Relaxed surfaces of Na2BaGeTe4 (I-42m)

Miller indices refer to the conventional cell with roughly a = 8.1 Å, c = 8.8 Å. A slab's termination, or an adsorbate's site, needn't be the most stable one. Unless it was free, the lattice is the bulk crystal's, which may come from another functional.

A (100) slab (3 Ba, 3 Ge, 6 Na and 12 Te atoms), relaxed in r2SCAN+rVV10:
24
Lattice="8.0682 0 0 0 8.5649 0 0 0 26.9264" pbc="T T F"
Te 6.905 2.55 7.815
Te 1.163 6.015 7.815
Ge 0 4.282 9.31
Na 4.322 2.502 9.361
Na 3.747 6.063 9.361
Ba 0 0 9.85
Te 1.696 3.018 10.88
Te 6.372 5.547 10.88
Te 5.559 1.445 11.96
Te 2.509 7.12 11.96
Ge 4.034 0 13.463
Na 0 2.379 13.463
Ba 4.034 4.282 13.463
Na 0 6.186 13.463
Te 2.509 1.445 14.966
Te 5.559 7.12 14.966
Te 6.372 3.018 16.046
Te 1.696 5.547 16.046
Ba 0 0 17.076
Na 3.747 2.502 17.566
Ge 0 4.282 17.617
Na 4.322 6.063 17.566
Te 1.163 2.55 19.111
Te 6.905 6.015 19.111

A (310) slab (5 Ba, 5 Ge, 10 Na and 20 Te atoms), relaxed in r2SCAN+rVV10 with the first 18 atoms held:
40
Lattice="8.5649 0 0 -4.2824 12.757 0 0 0 29.8739" pbc="T T F"
Ge 0 0 12.386
Ba 4.282 0 12.386
Te 1.426 6.687 13.003
Te 2.857 10.823 13.353
Na 2.141 3.827 13.661
Na 6.424 3.827 13.661
Te -1.426 9.588 13.97
Te 1.426 0.967 14.32
Ge 0 7.654 14.937
Ba 4.282 7.654 14.937
Te 5.708 1.584 15.554
Te -1.426 5.72 15.904
Na -2.141 11.481 16.213
Na 2.141 11.481 16.213
Te 2.857 4.486 16.521
Te 1.426 8.621 16.871
Ba 0 2.551 17.488
Ge 4.282 2.551 17.488
Te 5.96 4.76 7.951
Na 5.205 2.013 8.741
Te 2.476 6.876 8.814
Ge 4.226 5.259 9.788
Ba 0.017 4.9 10.179
Te -2.789 11.809 10.473
Te 3.02 3.077 10.668
Na -1.656 8.959 11.027
Na 3.247 8.68 11.122
Te 7.06 1.833 11.336
Te 5.586 6.318 11.787
Te -3.038 9.086 18.064
Te 2.851 0.782 18.742
Na -1.495 6.542 18.767
Na 3.338 6.659 18.811
Te 2.906 12.284 19.084
Te 5.779 3.752 19.321
Ba 0.001 10.32 19.608
Ge 4.262 10.256 20.094
Na 5.207 1.234 20.827
Te 2.585 8.576 21.099
Te -2.549 11.064 21.732

A (211) slab (4 Ba, 4 Ge, 8 Na and 16 Te atoms), relaxed in r2SCAN+rVV10 with the first 13 atoms held:
32
Lattice="7.1335 0 0 0.579 11.7524 0 0 0 28.3461" pbc="T T F"
Na 3.567 6.924 12.133
Te 0.856 8.256 12.183
Te 5.436 0.413 12.486
Te 5.419 4.591 12.639
Ba 2.571 11.303 12.964
Na 0.996 3.929 13.796
Ge 7.134 8.308 14.627
Te 4.548 8.447 14.55
Na 5.559 0.935 15.458
Te 2.848 2.267 15.508
Te 0.874 6.177 15.811
Te 0.856 10.355 15.964
Ba 4.563 5.314 16.29
Te 7.215 8.342 7.765
Na 1.052 1.27 8.674
Ge 2.369 8.393 8.702
Te 5.405 2.643 8.788
Te 3.524 6.199 8.995
Te 3.327 10.576 9.461
Ba 7.191 5.474 9.822
Na 6.314 10.087 10.202
Ge 4.639 2.554 11.243
Te 2.035 2.659 11.213
Na 3.597 9.468 17.23
Ge 1.933 2.256 17.962
Te 6.46 2.488 17.982
Na 1.194 6.924 18.706
Te 5.41 7.759 19.124
Te 2.582 0.061 19.237
Te 2.792 4.332 19.245
Ba 6.729 10.963 19.158
Na 5.751 4.783 19.995
